Relaxed structures: K2CuCoH6

Films of K2CuCoH6 with (11-20) faces were cut to different thicknesses. Each has the bulk's composition, and bare surfaces. Indices refer to the conventional cell of the ordered crystal (P-3m1). The in-plane lattice was held at the bulk's, and all atoms relaxed.

K2CuCoH6 (P-3m1), relaxed in HSE06:
{"group": "P-3m1", "cell": {"a": 5.612, "c": 4.721}, "sites": [["Co", "1a", 0, 0, 0], ["Cu", "1b", 0, 0, 0.5], ["H", "6i", 0.1293, 0.2586, 0.1969], ["K", "2d", "1/3", "2/3", 0.7673]]}

The (11-20) surface of K2CuCoH6 (P-3m1), 5.6 Å film, relaxed in HSE06:
20
Lattice="4.7216 0 0 -0.0001 9.7222 0 0 0 17.9297" pbc="T T F"
H 3.844 4.264 6.791
H 0.877 5.459 6.791
Cu 2.361 4.861 7.473
K 3.49 1.845 7.627
K 1.231 7.878 7.627
H 0.94 3.615 7.831
H 3.781 6.107 7.831
Co 0 4.861 7.941
H 0.907 0.647 8.884
H 3.814 9.075 8.884
H 3.814 4.214 9.046
H 0.907 5.508 9.046
Co 0 0 9.988
H 3.781 1.246 10.099
H 0.94 8.477 10.099
K 1.231 3.017 10.302
K 3.49 6.706 10.302
Cu 2.361 0 10.457
H 0.877 0.597 11.139
H 3.844 9.125 11.139

The (11-20) surface of K2CuCoH6 (P-3m1), 5.6 Å film, relaxed in PBEsol:
20
Lattice="4.6449 0 0 -0.0001 9.6143 0 0 0 17.9297" pbc="T T F"
H 3.735 4.294 6.849
H 0.91 5.32 6.849
K 3.438 1.848 7.577
K 1.207 7.767 7.577
Cu 2.322 4.807 7.803
H 0.927 3.553 7.863
H 3.717 6.061 7.863
Co 0 4.807 7.991
H 0.987 0.632 8.875
H 3.657 8.982 8.875
H 3.657 4.175 9.055
H 0.987 5.439 9.055
Co 0 0 9.939
Cu 2.322 0 10.127
H 3.717 1.254 10.066
H 0.927 8.361 10.066
K 1.207 2.96 10.353
K 3.438 6.655 10.353
H 0.91 0.513 11.081
H 3.735 9.102 11.081

The (11-20) surface of K2CuCoH6 (P-3m1), 5.6 Å film, relaxed in r2SCAN:
20
Lattice="4.6603 0 0 -0.0001 9.6582 0 0 0 17.9297" pbc="T T F"
H 3.759 4.263 6.812
H 0.901 5.396 6.812
K 3.415 1.834 7.6
Cu 2.33 4.829 7.617
K 1.245 7.824 7.6
H 0.947 3.584 7.839
H 3.713 6.074 7.839
Co 0 4.829 7.957
H 0.939 0.645 8.887
H 3.722 9.013 8.887
H 3.722 4.184 9.042
H 0.939 5.474 9.042
Co 0 0 9.972
H 3.713 1.245 10.091
H 0.947 8.413 10.091
Cu 2.33 0 10.312
K 1.245 2.995 10.33
K 3.415 6.663 10.33
H 0.901 0.566 11.118
H 3.759 9.092 11.118

The (11-20) surface of K2CuCoH6 (P-3m1), 8.3 Å film, relaxed in HSE06:
30
Lattice="4.7216 0 0 -0.0001 9.7222 0 0 0 20.7051" pbc="T T F"
H 3.845 4.229 6.544
H 0.876 5.493 6.544
Cu 2.361 4.861 7.165
H 0.972 3.625 7.637
H 3.749 6.097 7.637
K 3.58 1.909 7.719
Co 0 4.861 7.695
K 1.142 7.813 7.719
H 3.849 4.209 8.795
H 0.873 5.513 8.795
H 0.943 0.611 9.255
H 3.779 9.112 9.255
Co 0 0 10.353
Cu 2.361 0 10.353
H 3.82 1.271 10.353
K 1.251 3.387 10.353
K 3.471 6.336 10.353
H 0.902 8.451 10.353
H 0.943 0.611 11.45
H 3.779 9.112 11.45
H 3.849 4.209 11.91
H 0.873 5.513 11.91
K 3.58 1.909 12.986
Co 0 4.861 13.01
K 1.142 7.813 12.986
H 0.972 3.625 13.068
H 3.749 6.097 13.068
Cu 2.361 4.861 13.54
H 3.845 4.229 14.161
H 0.876 5.493 14.161

The (11-20) surface of K2CuCoH6 (P-3m1), 8.3 Å film, relaxed in PBEsol:
30
Lattice="4.6449 0 0 -0.0001 9.6143 0 0 0 20.7051" pbc="T T F"
H 3.748 4.236 6.573
H 0.897 5.378 6.573
Cu 2.322 4.807 7.425
H 0.969 3.569 7.632
H 3.675 6.045 7.632
K 3.491 1.877 7.714
Co 0 4.807 7.719
K 1.154 7.737 7.714
H 3.708 4.178 8.795
H 0.936 5.436 8.795
H 0.96 0.613 9.27
H 3.685 9.001 9.27
Co 0 0 10.353
Cu 2.322 0 10.353
H 3.714 1.254 10.353
K 1.219 3.316 10.353
K 3.426 6.298 10.353
H 0.931 8.361 10.353
H 0.96 0.613 11.435
H 3.685 9.001 11.435
H 3.708 4.178 11.91
H 0.936 5.436 11.91
K 3.491 1.877 12.991
Co 0 4.807 12.986
K 1.154 7.737 12.991
H 0.969 3.569 13.073
H 3.675 6.045 13.073
Cu 2.322 4.807 13.28
H 3.748 4.236 14.132
H 0.897 5.378 14.132

The (11-20) surface of K2CuCoH6 (P-3m1), 8.3 Å film, relaxed in r2SCAN:
30
Lattice="4.6603 0 0 -0.0001 9.6582 0 0 0 20.7051" pbc="T T F"
H 3.769 4.214 6.562
H 0.892 5.445 6.562
Cu 2.33 4.829 7.274
H 0.99 3.601 7.636
H 3.67 6.057 7.636
K 3.492 1.879 7.71
Co 0 4.829 7.711
K 1.168 7.779 7.71
H 3.778 4.175 8.803
H 0.882 5.483 8.803
H 0.959 0.613 9.264
H 3.701 9.045 9.264
Co 0 0 10.353
Cu 2.33 0 10.353
H 3.736 1.26 10.353
K 1.266 3.347 10.353
K 3.394 6.311 10.353
H 0.924 8.398 10.353
H 0.959 0.613 11.441
H 3.701 9.045 11.441
H 3.778 4.175 11.902
H 0.882 5.483 11.902
K 3.492 1.879 12.995
Co 0 4.829 12.994
K 1.168 7.779 12.995
H 0.99 3.601 13.069
H 3.67 6.057 13.069
Cu 2.33 4.829 13.431
H 3.769 4.214 14.144
H 0.892 5.445 14.144

The (11-20) surface of K2CuCoH6 (P-3m1), 11.1 Å film, relaxed in HSE06:
40
Lattice="4.7216 0 0 -0.0001 9.7222 0 0 0 23.4805" pbc="T T F"
H 3.843 4.255 6.62
H 0.879 5.467 6.62
Cu 2.361 4.861 7.284
K 3.54 1.905 7.654
H 0.953 3.615 7.715
H 3.768 6.107 7.715
K 1.181 7.817 7.654
Co 0 4.861 7.776
H 3.825 4.213 8.868
H 0.897 5.509 8.868
H 0.939 0.619 9.074
H 3.782 9.103 9.074
Co 0 0 10.172
Cu 2.361 0 10.225
H 3.804 1.262 10.22
H 0.917 8.461 10.22
K 1.153 3.3 10.397
K 3.568 6.422 10.397
H 0.928 0.623 11.261
H 3.793 9.099 11.261
H 3.793 4.238 12.22
H 0.928 5.484 12.22
K 3.568 1.561 13.083
K 1.153 8.161 13.083
H 0.917 3.599 13.261
Co 0 4.861 13.309
Cu 2.361 4.861 13.256
H 3.804 6.123 13.261
H 3.782 4.242 14.407
H 0.939 5.48 14.407
H 0.897 0.648 14.612
H 3.825 9.074 14.612
Co 0 0 15.705
H 3.768 1.246 15.766
K 1.181 2.956 15.826
K 3.54 6.766 15.826
H 0.953 8.476 15.766
Cu 2.361 0 16.197
H 0.879 0.606 16.86
H 3.843 9.116 16.86

The (11-20) surface of K2CuCoH6 (P-3m1), 11.1 Å film, relaxed in PBEsol:
40
Lattice="4.6449 0 0 -0.0001 9.6143 0 0 0 23.4805" pbc="T T F"
H 3.74 4.268 6.684
H 0.905 5.346 6.684
Cu 2.322 4.807 7.598
K 3.466 1.878 7.659
H 0.951 3.56 7.745
H 3.694 6.055 7.745
K 1.179 7.736 7.659
Co 0 4.807 7.83
H 3.681 4.175 8.894
H 0.964 5.44 8.894
H 0.962 0.621 9.093
H 3.682 8.994 9.093
Co 0 0 10.175
Cu 2.322 0 10.196
H 3.706 1.249 10.227
H 0.939 8.366 10.227
K 1.15 3.248 10.431
K 3.494 6.366 10.431
H 0.945 0.611 11.256
H 3.699 9.004 11.256
H 3.699 4.196 12.225
H 0.945 5.418 12.225
K 3.494 1.559 13.05
K 1.15 8.056 13.05
H 0.939 3.559 13.254
Co 0 4.807 13.305
Cu 2.322 4.807 13.285
H 3.706 6.056 13.254
H 3.682 4.187 14.387
H 0.962 5.428 14.387
H 0.964 0.633 14.586
H 3.681 8.982 14.586
Co 0 0 15.651
H 3.694 1.247 15.736
H 0.951 8.367 15.736
K 1.179 2.929 15.822
K 3.466 6.686 15.822
Cu 2.322 0 15.883
H 0.905 0.539 16.796
H 3.74 9.075 16.796

The (11-20) surface of K2CuCoH6 (P-3m1), 11.1 Å film, relaxed in r2SCAN:
40
Lattice="4.6603 0 0 -0.0001 9.6582 0 0 0 23.4805" pbc="T T F"
H 3.762 4.246 6.651
H 0.898 5.412 6.651
Cu 2.33 4.829 7.428
K 3.461 1.878 7.652
H 0.966 3.588 7.726
H 3.694 6.071 7.726
K 1.199 7.78 7.652
Co 0 4.829 7.802
H 3.741 4.181 8.882
H 0.919 5.478 8.882
H 0.958 0.621 9.095
H 3.702 9.038 9.095
Co 0 0 10.183
Cu 2.33 0 10.221
H 3.724 1.254 10.23
H 0.936 8.404 10.23
K 1.182 3.27 10.413
K 3.479 6.389 10.413
H 0.944 0.617 11.267
H 3.716 9.041 11.267
H 3.716 4.212 12.213
H 0.944 5.446 12.213
K 3.479 1.559 13.068
K 1.182 8.099 13.068
H 0.936 3.575 13.25
Co 0 4.829 13.297
Cu 2.33 4.829 13.26
H 3.724 6.083 13.25
H 3.702 4.209 14.386
H 0.958 5.45 14.386
H 0.919 0.649 14.599
H 3.741 9.01 14.599
Co 0 0 15.679
H 3.694 1.242 15.754
K 1.199 2.951 15.829
K 3.461 6.708 15.829
H 0.966 8.417 15.754
Cu 2.33 0 16.053
H 0.898 0.583 16.83
H 3.762 9.076 16.83
